Relaxed structures: Fm-3m Al(110) on Pnnm Ti2Se(100)

9 cells of Al(110) on 2 of Ti2Se(100), with [1-11] along [001]; the film is strained by −0.4% and −0.9% in the plane and +0.8% along its normal. The learned potential PET-MAD placed the film on the substrate, for up to three pairs of terminations. DFT then relaxed up to 6 Å on each side of the interface, with the rest of the substrate held and the rest of the film rigid, and the same atoms of each slab alone.

The interface (Al81Se24Ti48), relaxed in r2SCAN+rVV10:
153
Lattice="6.8621 0 0 0 14.4875 0 0 0 38.4" pbc="T T F"
Se 1.715 8.29 7.268
Se 5.146 8.29 7.268
Se 3.43 1.246 7.601
Se 6.861 1.246 7.601
Se 1.712 4.906 7.931
Se 5.144 4.906 7.931
Ti 0 9.911 8.223
Ti 3.431 9.911 8.223
Ti 3.43 6.783 8.609
Ti 6.861 6.783 8.609
Ti 0.001 13.407 8.97
Ti 3.432 13.407 8.97
Ti 3.428 3.456 9.204
Ti 6.859 3.456 9.204
Se 1.716 11.486 9.24
Se 5.147 11.486 9.24
Ti 1.715 1.07 9.359
Ti 5.146 1.07 9.359
Ti 1.715 8.741 9.91
Ti 5.146 8.741 9.91
Ti 1.712 5.599 10.536
Ti 5.143 5.599 10.536
Se 1.713 2.976 11.037
Se 5.144 2.976 11.037
Ti 3.43 10.989 11.222
Ti 6.861 10.989 11.222
Ti 1.715 13.319 11.183
Ti 5.146 13.319 11.183
Ti 3.43 1.047 11.599
Ti 6.861 1.047 11.599
Ti 3.428 7.522 11.887
Ti 6.859 7.522 11.887
Ti 3.429 4.273 12.433
Ti 6.861 4.273 12.433
Se 1.714 9.428 12.382
Se 5.146 9.428 12.382
Se 3.426 13.229 13.058
Se 6.858 13.228 13.067
Se 1.719 6.006 13.174
Se 5.143 6.002 13.189
Ti 1.709 11.493 13.832
Ti 5.137 11.491 13.819
Se 0 2.174 13.889
Se 3.42 2.177 13.869
Ti 1.709 0.299 14.342
Ti 5.136 0.308 14.362
Ti 1.752 8.333 14.704
Ti 5.115 8.307 14.72
Ti 1.709 3.757 15.025
Ti 5.148 3.798 14.98
Ti 0.025 6.095 15.064
Ti 3.407 6.117 15.064
Se 3.424 10.236 15.279
Se 6.85 10.233 15.257
Ti 0.04 12.883 15.682
Ti 3.371 12.89 15.663
Ti 3.432 1.594 16.369
Ti 6.795 1.612 16.438
Ti 0.087 8.224 16.849
Se 3.444 4.19 16.876
Se 6.851 4.19 16.933
Ti 1.679 10.791 17.127
Ti 5.127 10.856 17.086
Ti 5.173 6.171 17.209
Ti 3.453 8.398 17.177
Ti 5.192 14.052 17.343
Ti 1.76 6.055 17.47
Ti 1.622 14.295 17.66
Se 6.857 12.311 18.349
Se 3.385 12.482 18.264
Ti 1.7 2.843 18.443
Ti 5.04 3.75 18.832
Al 3.832 1.188 18.92
Al 5.629 8.878 19.015
Al 6.429 1.244 19.15
Al 1.511 8.377 19.077
Al 3.373 10.168 19.291
Al 3.852 6.885 19.393
Al 6.618 6.251 19.589
Al 2.122 4.989 20.015
Al 1.776 0.68 20.448
Al 3.239 2.821 20.838
Al 0.195 3.322 20.939
Al 0.161 13.174 21.181
Al 4.77 0.374 21.308
Al 4.734 5.097 21.294
Al 0.169 8.488 21.383
Al 4.864 10.1 21.449
Al 2.491 11.663 21.372
Al 2.428 7.05 21.538
Al 0.178 5.943 22.525
Al 0.278 1.157 22.705
Al 4.784 7.616 22.688
Al 0.258 10.889 22.723
Al 4.827 12.505 22.681
Al 4.916 2.756 22.807
Al 2.467 4.486 22.765
Al 2.534 9.337 22.81
Al 2.529 14.061 22.757
Al 4.829 0.381 24.136
Al 2.547 2.011 24.1
Al 0.285 3.618 24.083
Al 4.837 5.218 24.091
Al 0.24 8.407 24.121
Al 0.248 13.273 24.1
Al 2.519 6.83 24.181
Al 4.834 10.052 24.163
Al 2.567 11.689 24.151
Al 0.258 1.198 25.527
Al 4.833 2.808 25.527
Al 2.545 4.417 25.527
Al 0.258 6.027 25.527
Al 4.833 7.637 25.527
Al 2.545 9.247 25.527
Al 0.258 10.856 25.527
Al 4.833 12.466 25.527
Al 2.545 14.076 25.527
Al 4.835 0.39 26.973
Al 2.548 2 26.973
Al 0.26 3.61 26.973
Al 4.835 5.22 26.973
Al 2.548 6.829 26.973
Al 0.26 8.439 26.973
Al 4.835 10.049 26.973
Al 2.548 11.658 26.973
Al 0.26 13.268 26.973
Al 0.263 1.195 28.355
Al 4.838 2.804 28.355
Al 2.551 4.414 28.355
Al 0.263 6.024 28.355
Al 4.838 7.634 28.355
Al 2.551 9.243 28.355
Al 0.263 10.853 28.355
Al 4.838 12.463 28.355
Al 2.551 14.072 28.355
Al 4.839 0.389 29.828
Al 2.551 1.998 29.828
Al 0.264 3.608 29.828
Al 4.839 5.218 29.828
Al 2.551 6.827 29.828
Al 0.264 8.437 29.828
Al 4.839 10.047 29.828
Al 2.551 11.656 29.828
Al 0.264 13.266 29.828
Al 0.267 1.194 31.165
Al 4.842 2.804 31.165
Al 2.554 4.413 31.165
Al 0.267 6.023 31.165
Al 4.842 7.633 31.165
Al 2.554 9.242 31.165
Al 0.267 10.852 31.165
Al 4.842 12.462 31.165
Al 2.554 14.072 31.165

The strained slab of Fm-3m Al(110) alone (Al81), relaxed in r2SCAN+rVV10:
81
Lattice="6.8621 0 0 0 14.4875 0 0 0 25.6" pbc="T T F"
Al 0.244 1.188 7.261
Al 4.819 2.798 7.261
Al 2.532 4.408 7.261
Al 0.244 6.017 7.261
Al 4.819 7.627 7.261
Al 2.532 9.237 7.261
Al 0.244 10.847 7.261
Al 4.819 12.456 7.261
Al 2.532 14.066 7.261
Al 4.819 0.384 8.599
Al 2.531 1.993 8.599
Al 0.244 3.603 8.599
Al 4.819 5.213 8.599
Al 2.531 6.822 8.599
Al 0.244 8.432 8.599
Al 4.819 10.042 8.599
Al 2.531 11.652 8.599
Al 0.244 13.261 8.599
Al 0.244 1.189 10.011
Al 4.819 2.798 10.011
Al 2.531 4.408 10.011
Al 0.244 6.018 10.011
Al 4.819 7.628 10.011
Al 2.531 9.237 10.011
Al 0.244 10.847 10.011
Al 4.819 12.457 10.011
Al 2.531 14.066 10.011
Al 4.818 0.384 11.385
Al 2.531 1.994 11.385
Al 0.243 3.604 11.385
Al 4.818 5.213 11.385
Al 2.531 6.823 11.385
Al 0.243 8.433 11.385
Al 4.818 10.043 11.385
Al 2.531 11.652 11.385
Al 0.243 13.262 11.385
Al 0.242 1.19 12.791
Al 4.817 2.8 12.791
Al 2.529 4.41 12.791
Al 0.242 6.019 12.791
Al 4.817 7.629 12.791
Al 2.529 9.239 12.791
Al 0.242 10.848 12.791
Al 4.817 12.458 12.791
Al 2.529 14.068 12.791
Al 4.819 0.382 14.237
Al 2.532 1.992 14.237
Al 0.244 3.602 14.237
Al 4.819 5.212 14.237
Al 2.532 6.821 14.237
Al 0.244 8.431 14.237
Al 4.819 10.041 14.237
Al 2.532 11.65 14.237
Al 0.244 13.26 14.237
Al 0.247 1.187 15.62
Al 4.822 2.797 15.62
Al 2.535 4.406 15.62
Al 0.247 6.016 15.62
Al 4.822 7.626 15.62
Al 2.535 9.235 15.62
Al 0.247 10.845 15.62
Al 4.822 12.455 15.62
Al 2.535 14.065 15.62
Al 4.823 0.381 17.093
Al 2.535 1.99 17.093
Al 0.248 3.6 17.093
Al 4.823 5.21 17.093
Al 2.535 6.819 17.093
Al 0.248 8.429 17.093
Al 4.823 10.039 17.093
Al 2.535 11.649 17.093
Al 0.248 13.258 17.093
Al 0.251 1.186 18.43
Al 4.826 2.796 18.43
Al 2.538 4.405 18.43
Al 0.251 6.015 18.43
Al 4.826 7.625 18.43
Al 2.538 9.235 18.43
Al 0.251 10.844 18.43
Al 4.826 12.454 18.43
Al 2.538 14.064 18.43

The interface (Al81Se24Ti48), relaxed in r2SCAN+rVV10:
153
Lattice="6.8621 0 0 0 14.4875 0 0 0 38.4" pbc="T T F"
Se 1.715 8.318 7.072
Se 5.146 8.318 7.072
Se 1.713 4.932 7.734
Se 5.144 4.932 7.734
Ti 3.43 9.937 8.045
Ti 6.861 9.937 8.045
Ti 3.43 6.818 8.406
Ti 6.861 6.818 8.406
Ti 3.429 13.472 8.869
Ti 6.86 13.472 8.869
Ti 1.715 1.139 9.045
Ti 5.146 1.139 9.045
Ti 3.429 3.616 9.114
Ti 6.86 3.616 9.114
Se 1.715 11.508 9.066
Se 5.146 11.508 9.066
Ti 1.715 8.758 9.718
Ti 5.146 8.758 9.718
Ti 1.713 5.609 10.338
Ti 5.144 5.609 10.338
Se 1.713 2.973 10.854
Se 5.144 2.973 10.854
Ti 3.43 10.994 11.03
Ti 6.861 10.994 11.03
Ti 1.715 13.351 10.992
Ti 5.146 13.351 10.992
Ti 0 1.061 11.314
Ti 3.432 1.061 11.314
Ti 3.428 7.533 11.696
Ti 6.859 7.533 11.696
Se 1.714 9.433 12.187
Se 5.145 9.433 12.187
Ti 3.43 4.272 12.259
Ti 6.861 4.272 12.259
Se 0 13.243 12.853
Se 3.431 13.243 12.853
Se 1.716 6 12.97
Se 5.147 6 12.97
Ti 1.719 11.508 13.621
Ti 5.149 11.509 13.619
Se -0.001 2.174 13.652
Se 3.435 2.175 13.652
Ti 1.718 0.309 14.114
Ti 5.15 0.303 14.116
Ti 1.69 8.311 14.51
Ti 5.193 8.313 14.503
Ti 1.71 3.748 14.839
Ti 5.159 3.746 14.856
Ti 0.001 6.106 14.883
Ti 3.428 6.108 14.864
Se 3.448 10.245 15.064
Se 6.86 10.248 15.064
Ti 0.007 12.905 15.442
Ti 3.444 12.897 15.468
Ti 0.019 1.609 16.143
Ti 3.422 1.604 16.145
Ti 3.498 8.215 16.648
Se 0.011 4.219 16.749
Se 3.426 4.243 16.703
Ti 5.17 10.818 16.946
Ti 1.711 10.853 16.861
Ti 6.849 8.43 16.96
Ti 1.679 6.123 17.248
Ti 5.175 6.12 17.307
Ti 1.756 14.177 17.294
Ti 5.135 14.169 17.306
Se 0.028 12.44 18.026
Ti 1.797 2.883 18.138
Ti 5.097 2.905 18.092
Se 3.419 12.305 18.134
Se 3.448 0.98 18.744
Se 6.854 1.093 18.728
Al 2.049 8.831 18.666
Al 4.85 8.82 18.839
Al 3.305 6.65 19.35
Al 0.069 7.163 19.32
Al 0.092 10.282 19.37
Al 5.439 5.098 19.859
Al 1.268 4.764 20.074
Al 3.503 3.229 20.26
Al 4.614 11.343 20.423
Al 6.105 2.759 20.733
Al 3.186 9.226 20.995
Al 1.582 11.63 21.419
Al 3.896 0.493 21.518
Al 5.883 8.567 21.494
Al 6.136 13.33 21.503
Al 1.572 2.021 21.619
Al 1.49 7.093 21.567
Al 3.637 5.424 21.739
Al 6.027 6.06 22.808
Al 1.548 14.118 22.825
Al 6.126 1.27 22.938
Al 3.857 2.904 22.936
Al 1.391 4.484 22.895
Al 6.028 10.939 22.913
Al 3.774 12.534 22.89
Al 1.426 9.371 22.996
Al 3.771 7.736 23.067
Al 3.785 0.478 24.302
Al 1.522 2.081 24.337
Al 6.066 3.7 24.306
Al 1.451 6.901 24.328
Al 6.047 8.515 24.338
Al 3.759 10.166 24.323
Al 1.49 11.763 24.312
Al 6.076 13.36 24.308
Al 3.767 5.293 24.382
Al 6.063 1.285 25.734
Al 3.775 2.894 25.734
Al 1.488 4.504 25.734
Al 6.063 6.114 25.734
Al 3.775 7.723 25.734
Al 1.488 9.333 25.734
Al 6.063 10.943 25.734
Al 3.775 12.553 25.734
Al 1.488 14.162 25.734
Al 3.778 0.477 27.18
Al 1.49 2.087 27.18
Al 6.065 3.696 27.18
Al 3.778 5.306 27.18
Al 1.49 6.916 27.18
Al 6.065 8.526 27.18
Al 3.778 10.135 27.18
Al 1.49 11.745 27.18
Al 6.065 13.355 27.18
Al 6.068 1.281 28.562
Al 3.78 2.891 28.562
Al 1.493 4.501 28.562
Al 6.068 6.111 28.562
Al 3.78 7.72 28.562
Al 1.493 9.33 28.562
Al 6.068 10.94 28.562
Al 3.78 12.549 28.562
Al 1.493 14.159 28.562
Al 3.781 0.475 30.035
Al 1.494 2.085 30.035
Al 6.069 3.694 30.035
Al 3.781 5.304 30.035
Al 1.494 6.914 30.035
Al 6.069 8.524 30.035
Al 3.781 10.133 30.035
Al 1.494 11.743 30.035
Al 6.069 13.353 30.035
Al 6.072 1.281 31.372
Al 3.784 2.89 31.372
Al 1.497 4.5 31.372
Al 6.072 6.11 31.372
Al 3.784 7.719 31.372
Al 1.497 9.329 31.372
Al 6.072 10.939 31.372
Al 3.784 12.549 31.372
Al 1.497 14.158 31.372
